Relaxed surfaces of Sr3La4O9 (Cc)

Miller indices refer to the conventional cell with roughly a = 11.9 Å, b = 7.3 Å, c = 13.5 Å, beta = 115.4°. A slab's termination, or an adsorbate's site, needn't be the most stable one. Unless it was free, the lattice is the bulk crystal's, which may come from another functional.

A (22-1) slab (24 La, 54 O and 18 Sr atoms), relaxed in r2SCAN with the first 60 atoms held:
96
Lattice="6.9279 0 0 -0.2903 24.2962 0 0 0 24.5628" pbc="T T F"
O 1.023 4.555 6.885
O 4.368 17.149 6.949
O 1.25 21.964 6.886
O 4.656 24.073 6.879
O 0.881 10.884 7.278
O 4.201 10.768 7.365
Sr 2.546 12.666 7.398
O 0.806 17.625 7.393
La 5.656 1.833 7.504
O 4.469 4.032 7.46
Sr 5.96 9.105 7.476
La 6.117 15.838 7.547
Sr 2.812 5.939 7.635
La 1.972 19.953 7.56
La 6.158 22.59 7.899
O 0.847 0.546 7.984
O 4.044 21.158 8.012
La 2.685 23.496 7.992
Sr 2.114 2.783 8.055
La 6.312 5.286 8.086
La 2.636 16.428 8.187
Sr 5.375 19.032 8.158
Sr 5.976 12.226 8.336
O 0.789 14.231 8.327
O 4.271 14.3 8.319
O 0.826 7.532 8.354
La 2.426 9.532 8.352
O 4.15 7.835 8.576
O 3.99 1.441 9.023
O 0.32 20.325 9.062
O 6.806 3.139 9.25
O 3.177 18.565 9.321
O 2.913 11.684 9.728
O 5.99 16.814 9.67
O 2.639 4.847 9.791
O 6.52 10.012 9.751
O 5.668 23.067 10.142
O 2.111 22.884 10.223
Sr 0.623 0.733 10.524
O 5.979 5.604 10.488
La 4.461 3.408 10.614
O 2.465 16.08 10.588
Sr 3.813 21.011 10.577
La 0.217 7.805 10.737
La 3.641 13.88 10.685
Sr 0.893 18.289 10.684
O 5.682 12.547 11.036
Sr 0.151 14.934 11.015
Sr 3.678 6.803 11.067
O 2.213 9.156 11.083
La 4.449 10.279 11.06
La 0.966 11.393 11.19
La 4.356 17.467 11.191
La 0.937 4.203 11.254
Sr 4.116 0.062 11.425
La 0.299 21.624 11.39
O 2.394 2.252 11.536
O 5.639 19.533 11.566
O 5.782 1.917 11.849
O 2.003 20.138 12.006
O 5.371 8.383 12.135
O 1.857 13.409 12.089
O 4.862 15.192 12.193
O 1.446 6.521 12.286
O 4.102 4.848 12.665
O 0.514 16.811 12.746
O 4.451 22.148 12.764
O 0.751 23.75 12.768
O 3.874 10.849 13.361
O 0.351 10.845 13.451
La 2.408 15.551 13.519
Sr 6.058 6.067 13.559
Sr 2.051 8.767 13.607
Sr 5.53 12.935 13.583
O 3.762 17.571 13.596
O 0.597 4.043 13.673
La 1.932 1.783 13.962
La 5.118 19.833 13.988
La 2.477 22.396 13.994
O 3.895 0.279 14.063
O 0.143 21.298 14.119
Sr 5.362 2.59 14.172
Sr 1.579 19.069 14.206
La 5.903 23.445 14.25
La 2.595 5.341 14.344
La 5.468 9.205 14.444
La 5.844 16.232 14.392
O 3.941 7.462 14.503
Sr 2.053 12.438 14.456
O 0.456 14.371 14.488
O 3.75 14.117 14.686
O 0.207 7.864 14.766
O 0.091 1.045 15.06
O 3.247 3.378 15.058
O 6.407 18.232 15.095
O 3.276 20.626 15.058

A (22-1) slab with F added as an adsorbate (1 F, 24 La, 54 O and 18 Sr atoms, net moment 0.9 μB), relaxed in r2SCAN with the first 60 atoms held:
97
Lattice="6.9279 0 0 -0.2903 24.2962 0 0 0 24.5628" pbc="T T F"
O 0.097 1.029 6.995
O 3.261 3.357 7.004
O 6.428 18.25 6.966
O 3.287 20.641 6.998
O 0.193 7.884 7.248
O 3.722 14.083 7.303
O 3.917 7.469 7.494
O 0.433 14.368 7.509
La 5.444 9.197 7.593
Sr 2.018 12.439 7.574
La 5.857 16.241 7.639
La 2.605 5.326 7.702
La 5.905 23.438 7.811
Sr 5.372 2.576 7.888
Sr 1.593 19.08 7.854
O 0.152 21.3 7.95
O 3.903 0.275 8.005
La 1.933 1.779 8.097
La 5.122 19.834 8.072
La 2.481 22.402 8.07
O 0.602 4.01 8.38
Sr 2.035 8.747 8.431
Sr 5.502 12.955 8.445
Sr 6.068 6.06 8.455
La 2.423 15.551 8.481
O 3.762 17.604 8.46
O 0.349 10.836 8.654
O 3.871 10.847 8.748
O 0.52 16.783 9.319
O 4.453 22.146 9.306
O 0.75 23.75 9.301
O 4.118 4.856 9.396
O 1.451 6.463 9.67
O 4.831 15.221 9.732
O 5.364 8.321 9.846
O 1.859 13.455 9.87
O 2.003 20.138 10.056
O 5.782 1.917 10.214
O 2.394 2.252 10.527
O 5.639 19.533 10.497
Sr 4.116 0.062 10.638
La 0.299 21.624 10.672
La 0.937 4.203 10.809
La 0.966 11.393 10.873
La 4.356 17.467 10.872
Sr 3.678 6.803 10.995
O 2.213 9.156 10.98
La 4.449 10.279 11.003
O 5.682 12.547 11.026
Sr 0.151 14.934 11.048
La 0.217 7.805 11.326
La 4.461 3.408 11.449
La 3.641 13.88 11.378
Sr 0.893 18.289 11.379
Sr 0.623 0.733 11.539
O 2.465 16.08 11.475
Sr 3.813 21.011 11.485
O 5.979 5.604 11.575
O 2.111 22.884 11.84
O 5.668 23.067 11.92
O 6.481 9.998 12.218
O 2.841 11.778 12.242
O 2.617 4.856 12.268
O 5.958 16.762 12.398
O 3.172 18.589 12.71
O 6.89 3.058 12.776
O 4.01 1.359 12.974
O 0.321 20.334 12.972
O 4.073 8.05 13.121
La 2.344 9.531 13.642
O 0.845 7.534 13.68
Sr 5.938 12.169 13.714
O 0.807 14.296 13.763
O 4.253 14.306 13.77
La 2.604 16.399 13.873
Sr 5.382 19.01 13.9
Sr 2.177 2.793 13.966
O 4.052 21.157 14.041
O 0.872 0.496 14.066
La 6.443 5.339 14.069
La 2.698 23.484 14.074
La 6.172 22.571 14.171
O 4.528 3.933 14.385
La 5.688 1.823 14.488
Sr 3.024 6.006 14.465
La 6.078 15.809 14.534
La 1.976 19.924 14.486
Sr 5.826 8.979 14.607
O 4.143 10.773 14.627
O 0.777 17.65 14.629
O 0.822 10.912 14.736
Sr 2.524 12.658 14.651
O 4.331 17.162 15.1
O 1.199 4.573 15.168
O 1.249 21.933 15.174
O 4.668 24.066 15.172
F 5.12 6.834 15.55

A (22-1) slab with F added as an adsorbate (1 F, 24 La, 54 O and 18 Sr atoms, net moment 0.9 μB), relaxed in r2SCAN with the first 60 atoms held:
97
Lattice="6.9279 0 0 -0.2903 24.2962 0 0 0 24.5628" pbc="T T F"
O 0.097 1.029 6.995
O 3.261 3.357 7.004
O 6.428 18.25 6.966
O 3.287 20.641 6.998
O 0.193 7.884 7.248
O 3.722 14.083 7.303
O 3.917 7.469 7.494
O 0.433 14.368 7.509
La 5.444 9.197 7.593
Sr 2.018 12.439 7.574
La 5.857 16.241 7.639
La 2.605 5.326 7.702
La 5.905 23.438 7.811
Sr 5.372 2.576 7.888
Sr 1.593 19.08 7.854
O 0.152 21.3 7.95
O 3.903 0.275 8.005
La 1.933 1.779 8.097
La 5.122 19.834 8.072
La 2.481 22.402 8.07
O 0.602 4.01 8.38
Sr 2.035 8.747 8.431
Sr 5.502 12.955 8.445
Sr 6.068 6.06 8.455
La 2.423 15.551 8.481
O 3.762 17.604 8.46
O 0.349 10.836 8.654
O 3.871 10.847 8.748
O 0.52 16.783 9.319
O 4.453 22.146 9.306
O 0.75 23.75 9.301
O 4.118 4.856 9.396
O 1.451 6.463 9.67
O 4.831 15.221 9.732
O 5.364 8.321 9.846
O 1.859 13.455 9.87
O 2.003 20.138 10.056
O 5.782 1.917 10.214
O 2.394 2.252 10.527
O 5.639 19.533 10.497
Sr 4.116 0.062 10.638
La 0.299 21.624 10.672
La 0.937 4.203 10.809
La 0.966 11.393 10.873
La 4.356 17.467 10.872
Sr 3.678 6.803 10.995
O 2.213 9.156 10.98
La 4.449 10.279 11.003
O 5.682 12.547 11.026
Sr 0.151 14.934 11.048
La 0.217 7.805 11.326
La 4.461 3.408 11.449
La 3.641 13.88 11.378
Sr 0.893 18.289 11.379
Sr 0.623 0.733 11.539
O 2.465 16.08 11.475
Sr 3.813 21.011 11.485
O 5.979 5.604 11.575
O 2.111 22.884 11.84
O 5.668 23.067 11.92
O 6.426 9.946 12.211
O 2.891 11.719 12.222
O 2.596 4.86 12.276
O 5.976 16.794 12.373
O 3.252 18.656 12.711
O 6.787 3.118 12.783
O 0.341 20.416 12.926
O 3.992 1.431 13.015
O 0.554 14.033 13.328
O 4.119 7.793 13.499
Sr 5.811 12.254 13.646
O 0.756 7.496 13.727
La 2.403 9.609 13.715
O 4.203 14.314 13.731
Sr 5.461 19.005 13.872
Sr 2.112 2.802 13.998
La 6.272 5.326 13.971
La 2.798 16.397 13.993
O 4.074 21.221 14.036
O 0.852 0.545 14.067
La 2.7 23.499 14.077
La 6.171 22.588 14.171
Sr 2.751 5.975 14.432
La 1.999 19.939 14.43
La 5.661 1.86 14.55
La 6.342 15.781 14.501
O 0.858 17.766 14.458
O 4.428 4.019 14.561
Sr 5.917 9.129 14.557
O 4.1 10.743 14.665
O 0.784 10.901 14.69
Sr 2.308 12.857 14.674
O 4.567 17.142 15.085
O 0.961 4.529 15.166
O 1.249 21.963 15.166
O 4.662 24.099 15.178
F 1.602 15.019 15.7

A (22-1) slab with F added as an adsorbate (1 F, 24 La, 54 O and 18 Sr atoms, net moment 1 μB), relaxed in r2SCAN with the first 60 atoms held:
97
Lattice="6.9279 0 0 -0.2903 24.2962 0 0 0 24.5628" pbc="T T F"
O 1.023 4.555 6.885
O 4.368 17.149 6.949
O 1.25 21.964 6.886
O 4.656 24.073 6.879
O 0.881 10.884 7.278
O 4.201 10.768 7.365
Sr 2.546 12.666 7.398
O 0.806 17.625 7.393
La 5.656 1.833 7.504
O 4.469 4.032 7.46
Sr 5.96 9.105 7.476
La 6.117 15.838 7.547
Sr 2.812 5.939 7.635
La 1.972 19.953 7.56
La 6.158 22.59 7.899
O 0.847 0.546 7.984
O 4.044 21.158 8.012
La 2.685 23.496 7.992
Sr 2.114 2.783 8.055
La 6.312 5.286 8.086
La 2.636 16.428 8.187
Sr 5.375 19.032 8.158
Sr 5.976 12.226 8.336
O 0.789 14.231 8.327
O 4.271 14.3 8.319
O 0.826 7.532 8.354
La 2.426 9.532 8.352
O 4.15 7.835 8.576
O 3.99 1.441 9.023
O 0.32 20.325 9.062
O 6.806 3.139 9.25
O 3.177 18.565 9.321
O 2.913 11.684 9.728
O 5.99 16.814 9.67
O 2.639 4.847 9.791
O 6.52 10.012 9.751
O 5.668 23.067 10.142
O 2.111 22.884 10.223
Sr 0.623 0.733 10.524
O 5.979 5.604 10.488
La 4.461 3.408 10.614
O 2.465 16.08 10.588
Sr 3.813 21.011 10.577
La 0.217 7.805 10.737
La 3.641 13.88 10.685
Sr 0.893 18.289 10.684
O 5.682 12.547 11.036
Sr 0.151 14.934 11.015
Sr 3.678 6.803 11.067
O 2.213 9.156 11.083
La 4.449 10.279 11.06
La 0.966 11.393 11.19
La 4.356 17.467 11.191
La 0.937 4.203 11.254
Sr 4.116 0.062 11.425
La 0.299 21.624 11.39
O 2.394 2.252 11.536
O 5.639 19.533 11.566
O 5.782 1.917 11.849
O 2.003 20.138 12.006
O 5.372 8.356 12.132
O 1.846 13.455 12.086
O 4.902 15.225 12.186
O 1.413 6.461 12.315
O 4.106 4.758 12.671
O 0.559 16.849 12.786
O 4.442 22.157 12.77
O 0.736 23.743 12.778
O 4.014 11.021 13.168
O 0.407 10.908 13.439
Sr 6.021 6.104 13.542
La 2.377 15.47 13.544
Sr 5.67 12.888 13.551
O 3.76 17.577 13.595
O 0.589 3.991 13.671
Sr 1.87 8.827 13.811
La 1.892 1.769 13.938
La 5.105 19.793 13.992
La 2.45 22.368 14
O 3.877 0.265 14.052
Sr 5.345 2.613 14.149
O 0.135 21.297 14.118
Sr 1.585 19.002 14.187
La 2.574 5.325 14.312
La 5.881 23.422 14.259
O 3.844 7.339 14.374
La 5.81 16.175 14.409
La 5.195 9.218 14.502
O 0.491 14.438 14.529
Sr 2.253 12.243 14.557
O 3.858 14.18 14.695
O -0.022 7.9 14.822
O 0.054 1.025 15.051
O 3.22 3.328 15.059
O 6.389 18.228 15.081
O 3.262 20.605 15.051
F 3.02 10.157 15.587

A (22-1) slab with F added as an adsorbate (1 F, 24 La, 54 O and 18 Sr atoms, net moment 1 μB), relaxed in r2SCAN with the first 60 atoms held:
97
Lattice="6.9279 0 0 -0.2903 24.2962 0 0 0 24.5628" pbc="T T F"
O 1.023 4.555 6.885
O 4.368 17.149 6.949
O 1.25 21.964 6.886
O 4.656 24.073 6.879
O 0.881 10.884 7.278
O 4.201 10.768 7.365
Sr 2.546 12.666 7.398
O 0.806 17.625 7.393
La 5.656 1.833 7.504
O 4.469 4.032 7.46
Sr 5.96 9.105 7.476
La 6.117 15.838 7.547
Sr 2.812 5.939 7.635
La 1.972 19.953 7.56
La 6.158 22.59 7.899
O 0.847 0.546 7.984
O 4.044 21.158 8.012
La 2.685 23.496 7.992
Sr 2.114 2.783 8.055
La 6.312 5.286 8.086
La 2.636 16.428 8.187
Sr 5.375 19.032 8.158
Sr 5.976 12.226 8.336
O 0.789 14.231 8.327
O 4.271 14.3 8.319
O 0.826 7.532 8.354
La 2.426 9.532 8.352
O 4.15 7.835 8.576
O 3.99 1.441 9.023
O 0.32 20.325 9.062
O 6.806 3.139 9.25
O 3.177 18.565 9.321
O 2.913 11.684 9.728
O 5.99 16.814 9.67
O 2.639 4.847 9.791
O 6.52 10.012 9.751
O 5.668 23.067 10.142
O 2.111 22.884 10.223
Sr 0.623 0.733 10.524
O 5.979 5.604 10.488
La 4.461 3.408 10.614
O 2.465 16.08 10.588
Sr 3.813 21.011 10.577
La 0.217 7.805 10.737
La 3.641 13.88 10.685
Sr 0.893 18.289 10.684
O 5.682 12.547 11.036
Sr 0.151 14.934 11.015
Sr 3.678 6.803 11.067
O 2.213 9.156 11.083
La 4.449 10.279 11.06
La 0.966 11.393 11.19
La 4.356 17.467 11.191
La 0.937 4.203 11.254
Sr 4.116 0.062 11.425
La 0.299 21.624 11.39
O 2.394 2.252 11.536
O 5.639 19.533 11.566
O 5.782 1.917 11.849
O 2.003 20.138 12.006
O 5.371 8.354 12.106
O 1.873 13.44 12.101
O 4.868 15.271 12.172
O 1.473 6.478 12.284
O 4.116 4.786 12.693
O 0.53 16.877 12.767
O 4.434 22.169 12.772
O 0.742 23.75 12.771
O 3.815 10.844 13.275
O 0.425 10.801 13.374
La 2.368 15.556 13.484
Sr 6.043 6.126 13.558
Sr 2.104 8.804 13.596
O 3.735 17.604 13.594
O 0.599 4.026 13.671
Sr 5.529 12.767 13.787
La 1.908 1.812 13.948
La 5.091 19.809 13.988
La 2.453 22.403 14.006
O 3.88 0.291 14.06
O 0.129 21.309 14.117
Sr 5.354 2.64 14.151
Sr 1.565 19.046 14.196
La 5.888 23.448 14.246
La 2.582 5.403 14.343
O 0.445 14.412 14.448
La 5.784 16.165 14.382
O 3.944 7.385 14.489
La 5.538 9.286 14.512
Sr 2.048 12.417 14.485
O 3.744 14.236 14.678
O 0.259 7.863 14.75
O 0.073 1.054 15.043
O 3.229 3.383 15.067
O 6.373 18.221 15.059
O 3.258 20.628 15.055
F 5.551 11.321 15.721

A (22-1) slab with F added as an adsorbate (1 F, 24 La, 54 O and 18 Sr atoms, net moment 0.9 μB), relaxed in r2SCAN with the first 60 atoms held:
97
Lattice="6.9279 0 0 -0.2903 24.2962 0 0 0 24.5628" pbc="T T F"
O 0.097 1.029 6.995
O 3.261 3.357 7.004
O 6.428 18.25 6.966
O 3.287 20.641 6.998
O 0.193 7.884 7.248
O 3.722 14.083 7.303
O 3.917 7.469 7.494
O 0.433 14.368 7.509
La 5.444 9.197 7.593
Sr 2.018 12.439 7.574
La 5.857 16.241 7.639
La 2.605 5.326 7.702
La 5.905 23.438 7.811
Sr 5.372 2.576 7.888
Sr 1.593 19.08 7.854
O 0.152 21.3 7.95
O 3.903 0.275 8.005
La 1.933 1.779 8.097
La 5.122 19.834 8.072
La 2.481 22.402 8.07
O 0.602 4.01 8.38
Sr 2.035 8.747 8.431
Sr 5.502 12.955 8.445
Sr 6.068 6.06 8.455
La 2.423 15.551 8.481
O 3.762 17.604 8.46
O 0.349 10.836 8.654
O 3.871 10.847 8.748
O 0.52 16.783 9.319
O 4.453 22.146 9.306
O 0.75 23.75 9.301
O 4.118 4.856 9.396
O 1.451 6.463 9.67
O 4.831 15.221 9.732
O 5.364 8.321 9.846
O 1.859 13.455 9.87
O 2.003 20.138 10.056
O 5.782 1.917 10.214
O 2.394 2.252 10.527
O 5.639 19.533 10.497
Sr 4.116 0.062 10.638
La 0.299 21.624 10.672
La 0.937 4.203 10.809
La 0.966 11.393 10.873
La 4.356 17.467 10.872
Sr 3.678 6.803 10.995
O 2.213 9.156 10.98
La 4.449 10.279 11.003
O 5.682 12.547 11.026
Sr 0.151 14.934 11.048
La 0.217 7.805 11.326
La 4.461 3.408 11.449
La 3.641 13.88 11.378
Sr 0.893 18.289 11.379
Sr 0.623 0.733 11.539
O 2.465 16.08 11.475
Sr 3.813 21.011 11.485
O 5.979 5.604 11.575
O 2.111 22.884 11.84
O 5.668 23.067 11.92
O 6.502 10.025 12.222
O 2.84 11.801 12.239
O 2.598 4.849 12.296
O 5.965 16.777 12.397
O 3.173 18.598 12.707
O 6.838 3.113 12.8
O 4.277 8.174 12.905
O 4.018 1.421 13.01
O 0.32 20.346 12.971
O 0.816 7.491 13.726
Sr 6.017 12.218 13.672
La 2.479 9.436 13.821
O 0.82 14.313 13.77
O 4.276 14.338 13.758
La 2.609 16.408 13.872
Sr 5.381 19.023 13.894
Sr 2.158 2.796 13.986
La 6.397 5.279 13.979
O 4.051 21.172 14.041
O 0.86 0.53 14.068
La 2.695 23.488 14.079
La 6.168 22.584 14.169
La 5.68 1.835 14.545
O 4.511 4.021 14.54
Sr 2.865 5.981 14.539
La 6.084 15.83 14.537
La 1.975 19.934 14.483
Sr 5.845 9.062 14.592
O 4.238 10.877 14.581
Sr 2.576 12.67 14.61
O 0.783 17.671 14.626
O 0.898 10.873 14.737
O 4.334 17.18 15.099
O 1.087 4.531 15.184
O 1.253 21.952 15.171
O 4.665 24.077 15.179
F 3.723 7.99 15.582

A (22-1) slab (24 La, 54 O and 18 Sr atoms), relaxed in r2SCAN with the first 60 atoms held:
96
Lattice="6.9279 0 0 -0.2903 24.2962 0 0 0 24.5628" pbc="T T F"
O 0.097 1.029 6.995
O 3.261 3.357 7.004
O 6.428 18.25 6.966
O 3.287 20.641 6.998
O 0.193 7.884 7.248
O 3.722 14.083 7.303
O 3.917 7.469 7.494
O 0.433 14.368 7.509
La 5.444 9.197 7.593
Sr 2.018 12.439 7.574
La 5.857 16.241 7.639
La 2.605 5.326 7.702
La 5.905 23.438 7.811
Sr 5.372 2.576 7.888
Sr 1.593 19.08 7.854
O 0.152 21.3 7.95
O 3.903 0.275 8.005
La 1.933 1.779 8.097
La 5.122 19.834 8.072
La 2.481 22.402 8.07
O 0.602 4.01 8.38
Sr 2.035 8.747 8.431
Sr 5.502 12.955 8.445
Sr 6.068 6.06 8.455
La 2.423 15.551 8.481
O 3.762 17.604 8.46
O 0.349 10.836 8.654
O 3.871 10.847 8.748
O 0.52 16.783 9.319
O 4.453 22.146 9.306
O 0.75 23.75 9.301
O 4.118 4.856 9.396
O 1.451 6.463 9.67
O 4.831 15.221 9.732
O 5.364 8.321 9.846
O 1.859 13.455 9.87
O 2.003 20.138 10.056
O 5.782 1.917 10.214
O 2.394 2.252 10.527
O 5.639 19.533 10.497
Sr 4.116 0.062 10.638
La 0.299 21.624 10.672
La 0.937 4.203 10.809
La 0.966 11.393 10.873
La 4.356 17.467 10.872
Sr 3.678 6.803 10.995
O 2.213 9.156 10.98
La 4.449 10.279 11.003
O 5.682 12.547 11.026
Sr 0.151 14.934 11.048
La 0.217 7.805 11.326
La 4.461 3.408 11.449
La 3.641 13.88 11.378
Sr 0.893 18.289 11.379
Sr 0.623 0.733 11.539
O 2.465 16.08 11.475
Sr 3.813 21.011 11.485
O 5.979 5.604 11.575
O 2.111 22.884 11.84
O 5.668 23.067 11.92
O 6.434 9.972 12.223
O 2.851 11.749 12.243
O 2.599 4.88 12.287
O 5.96 16.756 12.414
O 3.173 18.567 12.738
O 6.798 3.137 12.813
O 3.987 1.445 13.037
O 0.317 20.322 12.999
O 4.132 7.825 13.508
O 0.819 7.554 13.725
La 2.423 9.517 13.677
Sr 5.958 12.25 13.696
O 0.773 14.237 13.751
O 4.255 14.287 13.77
La 2.628 16.424 13.875
Sr 5.373 19.024 13.904
Sr 2.107 2.786 14.006
La 6.305 5.288 13.977
O 0.847 0.548 14.079
O 4.045 21.157 14.05
La 2.682 23.496 14.071
La 6.156 22.587 14.162
Sr 2.798 5.939 14.444
La 6.102 15.831 14.54
La 1.971 19.95 14.499
La 5.652 1.835 14.559
O 4.459 4.033 14.593
Sr 5.948 9.114 14.559
O 4.178 10.779 14.627
Sr 2.519 12.668 14.632
O 0.851 10.88 14.711
O 0.791 17.628 14.657
O 4.349 17.156 15.12
O 1.006 4.549 15.187
O 1.249 21.962 15.174
O 4.654 24.074 15.181

A (22-1) slab (24 La, 54 O and 18 Sr atoms), relaxed in HSE06+D4 with the first 60 atoms held:
96
Lattice="6.9279 0 0 -0.2903 24.2962 0 0 0 24.5628" pbc="T T F"
O 0.097 1.029 6.995
O 3.261 3.357 7.004
O 6.428 18.25 6.966
O 3.287 20.641 6.998
O 0.193 7.884 7.248
O 3.722 14.083 7.303
O 3.917 7.469 7.494
O 0.433 14.368 7.509
La 5.444 9.197 7.593
Sr 2.018 12.439 7.574
La 5.857 16.241 7.639
La 2.605 5.326 7.702
La 5.905 23.438 7.811
Sr 5.372 2.576 7.888
Sr 1.593 19.08 7.854
O 0.152 21.3 7.95
O 3.903 0.275 8.005
La 1.933 1.779 8.097
La 5.122 19.834 8.072
La 2.481 22.402 8.07
O 0.602 4.01 8.38
Sr 2.035 8.747 8.431
Sr 5.502 12.955 8.445
Sr 6.068 6.06 8.455
La 2.423 15.551 8.481
O 3.762 17.604 8.46
O 0.349 10.836 8.654
O 3.871 10.847 8.748
O 0.52 16.783 9.319
O 4.453 22.146 9.306
O 0.75 23.75 9.301
O 4.118 4.856 9.396
O 1.451 6.463 9.67
O 4.831 15.221 9.732
O 5.364 8.321 9.846
O 1.859 13.455 9.87
O 2.003 20.138 10.056
O 5.782 1.917 10.214
O 2.394 2.252 10.527
O 5.639 19.533 10.497
Sr 4.116 0.062 10.638
La 0.299 21.624 10.672
La 0.937 4.203 10.809
La 0.966 11.393 10.873
La 4.356 17.467 10.872
Sr 3.678 6.803 10.995
O 2.213 9.156 10.98
La 4.449 10.279 11.003
O 5.682 12.547 11.026
Sr 0.151 14.934 11.048
La 0.217 7.805 11.326
La 4.461 3.408 11.449
La 3.641 13.88 11.378
Sr 0.893 18.289 11.379
Sr 0.623 0.733 11.539
O 2.465 16.08 11.475
Sr 3.813 21.011 11.485
O 5.979 5.604 11.575
O 2.111 22.884 11.84
O 5.668 23.067 11.92
O 6.433 9.964 12.188
O 2.845 11.754 12.208
O 2.599 4.871 12.265
O 5.962 16.758 12.385
O 3.175 18.564 12.719
O 6.796 3.141 12.796
O 3.977 1.46 13.016
O 0.304 20.318 12.972
O 4.118 7.833 13.491
La 2.42 9.509 13.642
O 0.814 7.56 13.688
Sr 5.964 12.264 13.68
O 0.768 14.238 13.74
O 4.258 14.294 13.735
La 2.639 16.432 13.85
La 6.322 5.278 13.95
Sr 5.356 19.037 13.873
Sr 2.095 2.787 13.973
O 4.036 21.144 14.028
La 2.649 23.504 14.047
O 0.837 0.557 14.055
La 6.125 22.589 14.138
Sr 2.814 5.927 14.403
La 1.953 19.962 14.447
La 5.637 1.827 14.509
Sr 5.939 9.124 14.498
La 6.113 15.85 14.485
O 4.483 4.038 14.554
O 4.182 10.78 14.562
Sr 2.52 12.661 14.575
O 0.81 17.627 14.618
O 0.861 10.884 14.658
O 1.031 4.555 15.144
O 4.363 17.157 15.074
O 1.232 21.969 15.118
O 4.635 24.071 15.126
